Relaxed structures from a DFT study of interstitial H near the interface of SiO2 on Si(110)

They can include metastable forms and reference structures, such as a clean host or a free molecule. Learned potentials proposed many of the starting structures, and made any amorphous part.

A periodic cell (H7O73Si152, charge -1), relaxed in r2SCAN:
232
Lattice="10.8886 0 0 0 11.5491 0 -0.1241 0.8352 31.0585" pbc="T T T"
H 10.885 10.916 0.185
Si 1.27 0.16 0.495
Si 1.535 4.011 0.56
Si 1.45 7.889 0.647
Si 7.937 2.126 0.672
Si 2.828 5.995 0.693
Si 7.941 6.073 0.675
Si 6.6 0.197 0.842
Si 2.798 2.041 0.775
Si 2.696 9.873 0.767
Si 8.041 9.916 0.82
Si 6.674 4.102 0.877
Si 6.662 8.021 0.899
Si 0.011 4.089 2.44
Si 9.518 2.148 2.484
Si 9.515 6.024 2.469
Si 10.873 7.952 2.527
Si 0.073 0.28 2.599
Si 9.553 9.923 2.621
Si 4.04 6.013 2.713
Si 3.975 9.87 2.728
Si 5.327 0.232 2.781
Si 4 2.161 2.775
Si 5.359 4.077 2.788
Si 5.347 7.97 2.808
Si 8.17 2.178 4.469
Si 1.273 4.106 4.482
Si 8.167 6.019 4.467
Si 1.283 7.956 4.523
Si 8.175 9.875 4.547
Si 6.812 0.248 4.583
Si 1.278 0.283 4.612
Si 2.632 2.192 4.644
Si 6.809 4.097 4.602
Si 2.631 6.028 4.572
Si 6.815 7.949 4.615
Si 2.618 9.893 4.617
Si 9.483 2.181 6.44
Si 10.837 4.108 6.435
Si 9.484 6.032 6.434
Si 5.415 0.259 6.485
Si 10.838 0.261 6.528
Si 4.054 2.192 6.508
Si 5.422 4.113 6.505
Si 4.042 6.029 6.471
Si 5.413 7.952 6.508
Si 10.841 7.953 6.469
Si 4.046 9.879 6.492
Si 9.492 9.881 6.495
Si 1.333 0.259 8.428
Si 6.763 0.26 8.411
Si 2.693 2.187 8.422
Si 8.121 2.188 8.369
Si 1.326 4.109 8.363
Si 6.767 4.115 8.425
Si 2.692 6.033 8.396
Si 8.125 6.039 8.37
Si 1.333 7.957 8.391
Si 6.76 7.958 8.436
Si 2.696 9.883 8.424
Si 8.121 9.882 8.407
Si 4.047 2.188 10.344
Si 9.494 2.185 10.287
Si -0.036 4.115 10.287
Si 5.408 4.115 10.345
Si 4.048 6.039 10.324
Si 9.495 6.043 10.286
Si -0.024 7.962 10.322
Si 9.5 9.883 10.318
Si -0.032 11.809 10.34
Si 5.407 11.81 10.334
Si 5.41 7.963 10.365
Si 4.048 9.884 10.357
Si 8.134 2.186 12.21
Si 1.322 4.122 12.216
Si 2.69 6.043 12.239
Si 8.14 6.045 12.212
Si 8.151 9.886 12.243
Si 6.781 11.801 12.241
Si 2.674 2.189 12.252
Si 6.78 4.117 12.255
Si 1.328 7.968 12.264
Si 6.778 7.974 12.29
Si 2.691 9.89 12.288
Si 1.322 11.807 12.268
Si 4.064 2.176 14.145
Si 9.512 2.185 14.11
Si -0.032 4.115 14.137
Si 4.079 6.061 14.141
Si 9.495 6.053 14.127
Si 5.407 4.106 14.172
Si -0.024 7.969 14.201
Si 5.412 7.987 14.225
Si 4.032 9.897 14.237
Si 9.494 9.884 14.177
Si -0.028 11.81 14.193
Si 5.414 11.814 14.157
Si 8.2 2.195 16.038
Si 1.456 4.099 15.966
Si 2.716 6.058 16.036
Si 8.067 6.051 15.99
Si 2.77 2.159 16.09
Si 6.777 4.093 16.083
Si 8.075 9.9 16.056
Si 1.319 11.843 16.134
Si 6.777 11.847 16.067
Si 1.304 7.961 16.164
Si 6.7 7.986 16.208
Si 2.669 9.894 16.193
Si 9.501 5.944 17.8
Si 9.623 2.325 17.933
Si 0.163 4.189 17.858
Si 4.121 2.18 18.037
Si 5.454 4.114 18.048
Si 4.023 5.988 17.977
Si 10.691 7.958 18.013
Si 9.419 9.949 17.952
Si 5.454 11.792 18.012
Si -0.058 11.817 18.063
Si 5.282 7.938 18.178
Si 3.983 9.975 18.182
O 8.569 2.768 19.128
O 8.572 5.533 19.109
H 3.216 2.178 19.227
O 0.983 4.336 19.299
O 3.06 5.973 19.311
O 8.518 10.042 19.336
O 6.435 11.698 19.334
O 6.368 4.147 19.433
O 0.84 11.608 19.431
O 6.077 7.655 19.615
O 3.121 10.299 19.566
Si 7.963 4.156 19.712
Si 1.885 5.336 20.208
Si 7.441 10.825 20.245
Si 0.272 7.925 20.305
Si 1.758 10.666 20.383
O 1.008 6.557 20.804
O 1.058 9.265 20.776
H 9.829 7.958 20.937
Si 6.098 8.182 21.14
O 6.662 9.699 21.107
O 8.38 4.153 21.247
O 8.143 11.867 21.259
O 2.509 4.508 21.431
O 4.613 8.243 21.799
O 1.948 11.471 21.76
O 6.965 7.204 22.119
O 4.984 3.988 22.285
O 3.123 2.107 22.353
Si 3.391 3.697 22.486
Si 7.748 0.851 22.736
O 6.676 2.051 22.688
Si 8.784 4.636 22.715
O 9.212 6.204 22.802
Si 2.114 0.996 22.958
Si 6.132 3.438 23.305
O 10.012 3.753 23.254
Si 8.101 7.286 23.297
Si 4.429 8.363 23.408
O 8.401 8.884 23.437
O 9.081 1.293 23.503
O 0.752 1.721 23.456
O 7.401 4.414 23.546
O 7.031 11.203 23.517
O 3.175 9.286 23.787
Si 10.236 2.312 23.969
O 2.998 4.089 24.012
O 4.125 6.881 24.002
O 5.8 8.981 24.033
Si 7.221 9.756 24.171
O 2.745 11.797 24.249
O 5.41 3.282 24.748
O 0.825 10.156 24.737
Si 2.433 10.307 24.811
O 7.836 6.86 24.855
H 0.372 9.328 24.909
Si 3.97 3.803 25.29
Si 3.627 6.682 25.539
O 10.084 2.529 25.569
O 2.018 6.898 25.655
O 7.598 9.991 25.719
O 10.296 7.15 25.915
O 9.057 4.881 26.142
O 4.074 5.221 26.069
Si 8.813 6.48 26.101
O 3.367 2.646 26.204
H 6.426 12.224 26.167
O 2.997 10.072 26.313
O 4.381 7.827 26.374
Si 0.813 7.028 26.729
Si 9.454 3.433 26.761
Si 6.761 10.93 26.763
Si 4.119 9.235 27.129
O 5.434 10.132 27.166
O 1.451 1.289 27.367
O 8.128 2.792 27.445
O 8.141 7.051 27.452
Si 2.71 2.272 27.623
O 1.034 8.347 27.617
O 0.835 5.795 27.737
O 10.509 3.566 27.976
O 7.618 11.132 28.1
O 2.237 3.666 28.312
O 9.751 9.54 28.436
O 3.807 1.489 28.525
O 9.989 12.137 28.485
Si 0.84 4.43 28.588
O 7.44 4.952 28.739
O 3.811 8.805 28.661
Si 0.711 12.183 28.659
Si 7.46 3.351 28.821
Si 7.425 6.55 28.814
Si 0.417 9.246 28.801
O 1.222 10.649 28.825
O 5.923 2.891 28.922
O 5.9 7.101 28.884
Si 8.997 10.911 28.871
Si 4.778 2.049 29.692
Si 4.745 7.935 29.672
O 1.171 1.535 29.914
O 8.313 2.892 30.132
O 0.622 4.772 30.148
O 8.283 7.004 30.123
O 0.519 8.56 30.258
O 8.695 10.809 30.438
O 5.524 0.885 30.538
O 3.771 6.922 30.474
O 3.906 2.954 30.702
O 5.501 8.956 30.667
H 3.538 10.707 30.698
H 5.6 4.967 30.794

A periodic cell (H7O73Si152, charge +1), relaxed in r2SCAN:
232
Lattice="10.8886 0 0 0 11.5491 0 -0.1241 0.8352 31.0585" pbc="T T T"
Si 1.525 4.108 0.507
Si 1.519 0.325 0.589
Si 7.986 2.219 0.611
Si 7.994 6.05 0.628
Si 2.907 2.218 0.749
Si 2.881 6.048 0.655
Si 1.454 7.897 0.66
Si 2.732 9.873 0.679
Si 6.67 4.141 0.845
Si 6.666 7.955 0.841
Si 8.282 9.635 0.816
Si 6.436 0.505 0.915
H 7.312 10.805 1.27
Si 9.526 2.195 2.44
Si 0.054 4.111 2.427
Si 0.051 0.303 2.479
Si 9.537 6.028 2.454
Si 0.073 7.905 2.58
Si 4.067 6.059 2.688
Si 3.979 9.886 2.678
Si 9.661 9.864 2.661
Si 3.989 2.276 2.808
Si 5.404 4.14 2.786
Si 5.39 8.01 2.777
Si 5.238 0.306 2.852
Si 8.192 2.204 4.448
Si 1.302 0.283 4.513
Si 1.277 4.143 4.49
Si 8.201 6.04 4.459
Si 8.189 9.894 4.534
Si 6.828 0.28 4.571
Si 6.84 4.126 4.6
Si 2.681 6.035 4.573
Si 1.332 7.948 4.571
Si 6.84 7.966 4.596
Si 2.646 9.895 4.586
Si 2.612 2.227 4.652
Si 9.505 2.2 6.421
Si 10.845 4.137 6.438
Si 9.494 6.057 6.44
Si 5.438 0.275 6.484
Si 10.858 0.277 6.456
Si 4.067 2.203 6.501
Si 5.447 4.119 6.5
Si 4.077 6.037 6.473
Si 5.435 7.97 6.493
Si 10.857 7.97 6.485
Si 4.068 9.899 6.473
Si 9.507 9.902 6.484
Si 1.349 0.273 8.379
Si 6.781 0.275 8.411
Si 2.707 2.2 8.414
Si 8.143 2.198 8.358
Si 1.343 4.125 8.359
Si 6.786 4.121 8.422
Si 2.71 6.047 8.391
Si 8.132 6.054 8.37
Si 1.351 7.972 8.398
Si 6.774 7.975 8.427
Si 2.713 9.898 8.407
Si 8.136 9.897 8.401
Si 4.058 2.198 10.338
Si 9.511 2.195 10.279
Si -0.023 4.127 10.284
Si 5.42 4.123 10.338
Si 4.063 6.049 10.321
Si 9.507 6.053 10.285
Si -0.011 7.972 10.325
Si 4.059 9.897 10.346
Si 9.515 9.893 10.312
Si -0.017 11.819 10.306
Si 5.418 11.822 10.331
Si 5.42 7.976 10.355
Si 2.681 2.196 12.244
Si 8.145 2.193 12.203
Si 1.333 4.131 12.214
Si 6.791 4.124 12.248
Si 2.7 6.051 12.238
Si 8.148 6.053 12.211
Si 8.161 9.894 12.238
Si 1.333 11.814 12.244
Si 6.792 11.81 12.238
Si 1.339 7.975 12.267
Si 6.789 7.982 12.279
Si 2.7 9.898 12.277
Si 4.072 2.18 14.137
Si 9.522 2.19 14.106
Si -0.026 4.121 14.134
Si 4.086 6.066 14.143
Si 9.502 6.058 14.131
Si 5.414 4.11 14.163
Si -0.02 7.974 14.201
Si 5.419 7.992 14.214
Si 4.041 9.902 14.228
Si 9.501 9.889 14.177
Si -0.022 11.813 14.173
Si 5.421 11.819 14.154
Si 8.21 2.196 16.036
Si 1.459 4.103 15.965
Si 8.074 6.049 15.996
Si 2.716 6.062 16.038
Si 2.77 2.161 16.078
Si 6.785 4.092 16.07
Si 8.08 9.903 16.06
Si 1.324 11.845 16.116
Si 6.784 11.851 16.066
Si 1.302 7.965 16.167
Si 6.708 7.986 16.196
Si 2.671 9.896 16.181
Si 9.502 5.937 17.818
Si 9.633 2.325 17.939
Si 0.172 4.189 17.866
Si 4.117 2.178 18.024
Si 5.452 4.106 18.027
Si 4.028 5.981 17.979
Si 10.684 7.959 18.018
Si 9.419 9.957 17.965
Si 5.455 11.794 18.009
Si -0.049 11.817 18.054
Si 5.284 7.934 18.159
Si 3.991 9.969 18.166
O 8.583 2.759 19.14
O 8.585 5.516 19.132
H 3.208 2.182 19.21
O 0.997 4.333 19.302
O 3.088 5.946 19.329
O 6.429 11.706 19.335
O 6.365 4.132 19.41
O 8.53 10.08 19.356
O 0.86 11.604 19.413
O 6.098 7.666 19.588
O 3.128 10.274 19.551
Si 7.952 4.14 19.718
Si 1.897 5.327 20.22
Si 0.279 7.919 20.306
Si 7.432 10.843 20.258
Si 1.769 10.654 20.366
O 1.026 6.557 20.804
O 1.057 9.264 20.777
H 9.838 7.944 20.946
Si 6.106 8.181 21.115
O 6.659 9.702 21.11
O 8.299 4.127 21.272
O 8.095 11.887 21.299
O 2.496 4.502 21.462
O 1.973 11.457 21.744
O 4.619 8.215 21.776
O 6.973 7.2 22.093
O 3.121 2.096 22.389
O 4.957 3.994 22.366
Si 3.364 3.689 22.526
Si 8.743 4.605 22.728
Si 7.707 0.841 22.786
O 6.614 2.022 22.787
O 9.193 6.169 22.806
Si 2.099 0.976 22.946
O 9.986 3.731 23.246
Si 8.095 7.271 23.274
O 0.722 1.691 23.414
Si 6.094 3.425 23.384
Si 4.435 8.338 23.38
O 8.41 8.865 23.451
O 9.039 1.286 23.559
O 7.384 4.38 23.606
O 7.022 11.175 23.571
O 3.184 9.269 23.756
Si 10.227 2.293 23.953
O 4.121 6.864 24
O 5.804 8.938 24.024
O 2.939 4.059 24.059
Si 7.218 9.717 24.186
O 2.68 11.771 24.265
H 0.373 9.197 24.454
O 0.766 10.056 24.619
Si 2.366 10.254 24.747
O 5.355 3.288 24.834
O 7.817 6.846 24.839
Si 3.905 3.81 25.342
Si 3.619 6.709 25.535
O 10.151 2.527 25.568
O 2.021 7.004 25.65
O 7.566 9.929 25.756
O 10.296 7.145 25.891
O 9.075 4.874 26.119
O 3.996 5.242 26.107
Si 8.817 6.469 26.056
H 6.641 0.734 26.22
O 3.278 2.689 26.313
O 2.835 10 26.288
O 4.397 7.852 26.365
Si 9.479 3.431 26.724
Si 0.804 7.036 26.707
Si 6.737 10.922 26.745
O 5.277 10.312 26.975
Si 4.062 9.279 27.051
O 8.14 2.786 27.392
O 8.165 7.03 27.426
O 1.38 1.29 27.566
O 0.906 5.734 27.637
Si 2.651 2.27 27.722
O 0.948 8.282 27.718
O 10.478 3.577 27.998
O 7.45 10.946 28.204
O 9.859 12.054 28.339
O 2.177 3.603 28.522
O 3.733 1.463 28.635
Si 0.801 4.456 28.591
O 3.849 8.887 28.618
O 9.628 9.453 28.559
Si 7.46 3.343 28.747
O 7.38 4.941 28.713
Si 0.539 12.122 28.737
O 5.937 2.819 28.833
Si 7.432 6.541 28.766
O 5.927 7.139 28.85
Si 0.31 9.181 28.871
O 1.083 10.606 28.924
Si 8.894 10.862 28.856
Si 4.766 7.985 29.601
Si 4.806 2.055 29.673
O 8.303 2.892 30.079
O 0.553 4.885 30.137
O 8.311 6.968 30.081
O 0.668 1.332 30.168
O 3.793 6.98 30.422
O 0.416 8.531 30.351
O 8.758 11.009 30.478
O 5.555 0.917 30.582
O 5.528 8.992 30.623
H 3.559 10.704 30.603
O 4.045 3.028 30.722
H 5.607 5.026 30.757

A periodic cell (H7O73Si152, charge +1), relaxed in r2SCAN:
232
Lattice="10.8886 0 0 0 11.5491 0 -0.1241 0.8352 31.0585" pbc="T T T"
Si 1.753 7.893 0.322
Si 1.497 4.076 0.521
Si 1.492 0.332 0.601
Si 7.943 2.152 0.627
Si 2.957 5.933 0.64
Si 7.951 6.085 0.624
Si 2.812 9.952 0.653
Si 6.625 0.218 0.825
Si 2.909 2.204 0.777
Si 6.687 4.122 0.842
Si 6.669 8.028 0.837
Si 8.05 9.922 0.772
H 0.754 7.925 1.579
Si 9.501 2.198 2.439
Si 0.034 4.112 2.444
Si 0.021 0.302 2.498
Si 9.464 5.992 2.471
Si 9.468 9.97 2.635
Si 4.079 6.038 2.703
Si 3.999 9.876 2.694
Si 5.348 0.248 2.762
Si 4.052 2.206 2.797
Si 5.411 4.112 2.78
Si 5.391 7.99 2.772
Si 10.66 7.965 2.855
Si 1.286 0.285 4.518
Si 8.184 2.192 4.461
Si 1.28 4.119 4.487
Si 8.16 6.032 4.499
Si 6.795 0.283 4.594
Si 2.637 2.203 4.627
Si 6.819 4.106 4.615
Si 2.651 6.027 4.561
Si 1.316 7.963 4.621
Si 6.811 7.968 4.613
Si 2.635 9.909 4.582
Si 8.147 9.909 4.597
Si 9.49 2.193 6.433
Si 10.843 4.121 6.441
Si 5.411 0.28 6.499
Si 10.85 0.276 6.47
Si 4.042 2.202 6.513
Si 5.421 4.117 6.508
Si 4.05 6.04 6.471
Si 9.488 6.042 6.454
Si 5.413 7.968 6.507
Si 10.836 7.966 6.533
Si 4.048 9.899 6.481
Si 9.498 9.902 6.513
Si 1.336 0.272 8.394
Si 6.764 0.274 8.421
Si 2.69 2.2 8.428
Si 8.127 2.196 8.368
Si 1.328 4.122 8.371
Si 6.767 4.119 8.428
Si 2.697 6.041 8.4
Si 8.12 6.048 8.381
Si 1.344 7.969 8.429
Si 6.761 7.971 8.435
Si 2.699 9.898 8.419
Si 8.121 9.897 8.421
Si 4.047 2.197 10.348
Si 9.496 2.194 10.289
Si -0.038 4.125 10.294
Si 5.409 4.121 10.349
Si 4.054 6.046 10.328
Si 9.493 6.051 10.297
Si -0.027 7.971 10.346
Si 9.501 9.893 10.328
Si -0.032 11.819 10.318
Si 5.407 11.821 10.343
Si 5.411 7.973 10.365
Si 4.051 9.896 10.355
Si 8.135 2.192 12.214
Si 1.323 4.129 12.221
Si 2.69 6.05 12.243
Si 8.137 6.052 12.223
Si 6.782 11.81 12.25
Si 2.671 2.196 12.254
Si 6.782 4.123 12.259
Si 1.33 7.974 12.281
Si 6.779 7.982 12.29
Si 2.69 9.898 12.286
Si 8.15 9.894 12.252
Si 1.323 11.814 12.253
Si 4.063 2.181 14.147
Si 9.513 2.189 14.115
Si -0.034 4.121 14.143
Si 4.079 6.065 14.146
Si 9.495 6.058 14.138
Si 5.406 4.11 14.173
Si -0.027 7.974 14.214
Si 5.409 7.993 14.222
Si 4.032 9.903 14.237
Si 9.494 9.889 14.184
Si -0.029 11.814 14.184
Si 5.412 11.82 14.164
Si 8.2 2.196 16.045
Si 1.454 4.103 15.971
Si 2.713 6.062 16.041
Si 8.066 6.051 16
Si 2.766 2.162 16.09
Si 6.777 4.093 16.081
Si 8.072 9.904 16.063
Si 1.319 11.847 16.126
Si 6.774 11.851 16.076
Si 1.303 7.965 16.174
Si 6.7 7.987 16.201
Si 2.668 9.898 16.192
Si 9.498 5.94 17.817
Si 9.625 2.326 17.944
Si 0.165 4.189 17.869
Si 4.113 2.181 18.038
Si 5.448 4.111 18.042
Si 4.024 5.987 17.982
Si 10.685 7.958 18.02
Si 9.417 9.952 17.96
Si 5.451 11.797 18.026
Si -0.059 11.817 18.06
Si 5.281 7.939 18.167
Si 3.985 9.972 18.183
O 8.575 2.764 19.143
O 8.577 5.524 19.128
H 3.202 2.186 19.222
O 0.992 4.333 19.304
O 3.071 5.964 19.323
O 8.524 10.06 19.348
O 6.44 11.714 19.342
O 6.363 4.14 19.424
O 0.845 11.599 19.423
O 6.099 7.669 19.592
O 3.109 10.266 19.565
Si 7.953 4.149 19.722
Si 1.892 5.33 20.218
Si 0.266 7.912 20.311
Si 7.442 10.837 20.255
Si 1.75 10.649 20.376
O 1.016 6.553 20.81
O 1.031 9.263 20.799
H 9.822 7.932 20.945
Si 6.111 8.188 21.118
O 6.661 9.709 21.111
O 8.325 4.143 21.269
O 8.135 11.862 21.294
O 2.51 4.503 21.448
O 4.626 8.232 21.78
O 1.937 11.446 21.763
O 6.98 7.212 22.096
O 4.977 3.977 22.333
O 3.126 2.09 22.354
Si 3.383 3.682 22.501
O 6.654 2.018 22.734
Si 8.755 4.614 22.732
Si 7.739 0.833 22.773
O 9.196 6.179 22.823
Si 2.113 0.982 22.947
O 9.999 3.736 23.248
Si 6.116 3.405 23.349
Si 8.094 7.28 23.286
O 0.746 1.698 23.441
Si 4.452 8.343 23.386
O 9.074 1.277 23.542
O 8.415 8.874 23.465
O 7.391 4.374 23.594
O 7.047 11.186 23.58
O 3.197 9.268 23.765
Si 10.24 2.301 23.96
O 2.97 4.047 24.035
O 4.159 6.857 23.98
O 5.81 8.957 24.039
H 0.375 9.676 23.996
Si 7.226 9.73 24.207
O 2.714 11.768 24.248
O 5.375 3.227 24.791
O 7.785 6.849 24.84
O 0.829 9.931 24.802
Si 2.415 10.261 24.776
Si 3.942 3.779 25.312
Si 3.629 6.656 25.5
O 10.137 2.527 25.572
O 2.019 6.85 25.57
O 10.284 7.094 25.823
O 7.574 9.938 25.775
Si 8.804 6.456 26.039
O 9.019 4.855 26.094
O 4.073 5.208 26.071
O 3.295 2.676 26.283
O 2.928 10.064 26.306
H 6.544 12.222 26.316
O 4.338 7.815 26.363
Si 0.804 7.038 26.609
Si 9.46 3.435 26.723
Si 6.743 10.866 26.825
Si 4.058 9.224 27.098
O 5.345 10.158 27.135
O 8.143 2.774 27.417
O 8.203 7.037 27.424
O 1.023 8.38 27.478
O 1.369 1.367 27.554
Si 2.656 2.326 27.705
O 0.853 5.856 27.705
O 10.481 3.63 27.971
O 7.504 10.911 28.255
O 2.186 3.693 28.449
O 9.879 12.051 28.353
O 9.715 9.445 28.476
O 3.725 1.525 28.63
Si 0.794 4.515 28.574
O 3.783 8.777 28.649
O 7.439 4.95 28.727
Si 0.41 9.215 28.684
Si 0.56 12.156 28.715
Si 7.471 3.349 28.771
Si 7.475 6.549 28.767
O 5.965 7.144 28.827
O 1.152 10.647 28.837
O 5.931 2.879 28.861
Si 8.959 10.822 28.884
Si 4.778 7.915 29.605
Si 4.801 2.092 29.688
O 8.311 2.886 30.096
O 0.552 4.864 30.144
O 8.326 6.996 30.093
O 0.649 8.467 30.117
O 0.69 1.335 30.162
O 3.868 6.828 30.408
O 5.523 0.922 30.542
O 8.891 10.865 30.5
O 5.46 8.948 30.65
H 3.644 10.849 30.585
O 4 3.06 30.713
H 5.614 4.999 30.763

A periodic cell (H7O73Si152, net moment 1 μB), relaxed in r2SCAN:
232
Lattice="10.8886 0 0 0 11.5491 0 -0.1241 0.8352 31.0585" pbc="T T T"
Si 1.498 4.074 0.543
Si 1.505 0.315 0.6
Si 7.933 2.128 0.63
Si 7.961 5.959 0.646
Si 2.836 6.013 0.677
Si 1.431 7.886 0.656
Si 2.714 9.858 0.693
Si 6.577 0.24 0.835
Si 2.907 2.191 0.77
Si 6.651 4.061 0.849
Si 8.28 10.243 0.84
H 7.567 8.805 0.92
Si 6.451 7.681 0.952
Si 9.496 2.192 2.447
Si 0.018 4.106 2.447
Si 0.059 0.333 2.514
Si 9.509 6.033 2.459
Si -0.001 7.942 2.54
Si 4.029 6 2.705
Si 3.957 9.897 2.691
Si 9.631 9.943 2.676
Si 5.332 0.237 2.783
Si 4.04 2.196 2.798
Si 5.393 4.101 2.792
Si 5.281 7.978 2.881
Si 1.312 0.304 4.536
Si 8.184 2.197 4.464
Si 1.267 4.116 4.486
Si 8.18 6.036 4.463
Si 1.297 7.96 4.53
Si 6.82 0.272 4.582
Si 2.65 2.218 4.643
Si 6.829 4.117 4.604
Si 2.637 6.025 4.575
Si 6.836 7.974 4.613
Si 2.626 9.9 4.594
Si 8.184 9.903 4.555
Si 9.496 2.201 6.43
Si 10.841 4.127 6.436
Si 9.496 6.057 6.43
Si 5.428 0.286 6.486
Si 10.854 0.285 6.469
Si 4.075 2.223 6.506
Si 5.44 4.139 6.504
Si 4.066 6.059 6.465
Si 5.429 7.982 6.506
Si 10.853 7.973 6.47
Si 4.061 9.909 6.472
Si 9.512 9.907 6.491
Si 1.352 0.29 8.381
Si 6.779 0.291 8.408
Si 2.708 2.218 8.413
Si 8.138 2.213 8.363
Si 1.342 4.142 8.356
Si 6.788 4.145 8.42
Si 2.712 6.063 8.389
Si 8.141 6.069 8.368
Si 1.351 7.987 8.386
Si 6.78 7.991 8.429
Si 2.713 9.912 8.406
Si 8.141 9.915 8.405
Si -0.012 0.293 10.306
Si 5.42 0.292 10.329
Si 4.065 2.222 10.334
Si 9.516 2.219 10.278
Si -0.02 4.149 10.283
Si 5.424 4.145 10.336
Si 4.068 6.071 10.314
Si 9.515 6.078 10.281
Si -0.005 7.995 10.318
Si 4.065 9.917 10.342
Si 9.522 9.918 10.31
Si 5.426 7.996 10.356
Si 2.69 2.223 12.241
Si 8.152 2.218 12.201
Si 1.34 4.156 12.209
Si 6.798 4.15 12.243
Si 2.708 6.076 12.233
Si 8.156 6.079 12.208
Si 8.169 9.919 12.236
Si 1.34 11.841 12.242
Si 6.798 11.834 12.234
Si 1.347 8.001 12.258
Si 6.796 8.009 12.279
Si 2.708 9.924 12.274
Si 4.081 2.209 14.133
Si 9.53 2.217 14.103
Si -0.017 4.148 14.13
Si 4.094 6.095 14.138
Si 9.511 6.085 14.126
Si 5.423 4.139 14.159
Si -0.011 8.001 14.195
Si 5.428 8.02 14.214
Si 4.049 9.93 14.225
Si 9.51 9.917 14.174
Si -0.012 11.841 14.172
Si 5.431 11.847 14.151
Si 8.218 2.225 16.035
Si 1.468 4.13 15.961
Si 2.725 6.09 16.033
Si 8.084 6.079 15.992
Si 2.781 2.189 16.076
Si 6.794 4.121 16.066
Si 8.09 9.931 16.058
Si 1.333 11.873 16.115
Si 6.792 11.879 16.064
Si 1.312 7.993 16.161
Si 6.717 8.014 16.198
Si 2.681 9.924 16.179
Si 9.511 5.965 17.812
Si 9.64 2.353 17.936
Si 0.18 4.215 17.86
Si 4.128 2.206 18.022
Si 5.463 4.136 18.022
Si 4.036 6.008 17.973
Si 10.694 7.986 18.011
Si 9.427 9.983 17.962
Si 5.464 11.82 18.008
Si -0.041 11.845 18.051
Si 5.292 7.961 18.162
Si 3.998 9.997 18.166
O 8.596 2.788 19.145
O 8.598 5.545 19.132
H 3.223 2.213 19.212
O 1.003 4.359 19.3
O 3.096 5.972 19.326
O 6.436 11.728 19.339
O 6.376 4.163 19.407
O 8.537 10.099 19.355
O 0.864 11.633 19.416
O 6.093 7.687 19.6
O 3.134 10.304 19.554
Si 7.963 4.17 19.715
Si 1.905 5.354 20.213
Si 0.285 7.944 20.298
Si 7.439 10.861 20.257
Si 1.772 10.681 20.364
O 1.034 6.584 20.8
O 1.062 9.289 20.773
H 9.846 7.965 20.942
Si 6.106 8.206 21.124
O 6.666 9.724 21.114
O 8.305 4.16 21.272
O 8.105 11.898 21.303
O 2.504 4.529 21.456
O 1.97 11.479 21.747
O 4.621 8.251 21.79
O 6.969 7.226 22.107
O 3.119 2.119 22.378
O 4.964 4.009 22.356
Si 3.369 3.711 22.517
Si 8.746 4.629 22.73
Si 7.715 0.855 22.787
O 6.621 2.037 22.775
O 9.191 6.194 22.819
Si 2.101 1 22.946
O 9.99 3.753 23.246
Si 8.09 7.291 23.292
O 0.727 1.716 23.422
Si 6.099 3.437 23.375
Si 4.434 8.363 23.395
O 8.405 8.885 23.472
O 9.046 1.307 23.555
O 7.386 4.394 23.604
O 7.029 11.197 23.584
O 3.18 9.29 23.773
Si 10.228 2.317 23.959
O 2.947 4.08 24.049
O 4.119 6.883 23.998
O 5.8 8.966 24.045
Si 7.216 9.741 24.209
O 2.694 11.799 24.261
H 0.366 9.241 24.568
O 0.776 10.105 24.64
O 5.357 3.291 24.821
Si 2.378 10.289 24.763
O 7.806 6.859 24.851
Si 3.91 3.817 25.335
Si 3.604 6.708 25.528
O 10.139 2.549 25.57
O 1.998 6.958 25.63
O 7.569 9.95 25.776
O 10.275 7.157 25.914
O 9.058 4.885 26.132
O 4.011 5.248 26.097
Si 8.795 6.48 26.079
H 6.616 0.725 26.291
O 3.276 2.697 26.295
O 2.865 10.045 26.297
O 4.358 7.858 26.367
Si 9.465 3.441 26.738
Si 0.798 7.036 26.708
Si 6.745 10.911 26.803
O 5.302 10.268 27.043
Si 4.053 9.277 27.079
O 8.133 2.79 27.406
O 8.122 7.039 27.438
O 1.387 1.311 27.556
Si 2.658 2.289 27.715
O 0.875 5.765 27.679
O 1 8.315 27.662
O 10.478 3.584 27.997
O 7.483 10.925 28.246
O 9.886 12.047 28.299
O 2.181 3.632 28.494
O 9.677 9.444 28.503
O 3.74 1.48 28.613
Si 0.795 4.462 28.607
O 3.812 8.864 28.634
O 7.39 4.938 28.725
Si 0.557 12.131 28.729
Si 7.457 3.337 28.774
Si 7.392 6.538 28.781
O 5.87 7.102 28.843
Si 0.356 9.186 28.84
O 5.932 2.827 28.856
O 1.115 10.617 28.908
Si 8.95 10.846 28.855
Si 4.699 7.922 29.609
Si 4.801 2.045 29.688
O 8.304 2.878 30.093
O 8.246 6.997 30.097
O 0.672 1.332 30.163
O 0.544 4.85 30.156
O 0.472 8.502 30.296
O 3.709 6.915 30.4
O 5.515 0.862 30.537
O 8.916 10.963 30.472
H 3.54 10.692 30.616
O 4.01 3.019 30.709
O 5.449 8.888 30.685
H 5.582 4.993 30.768
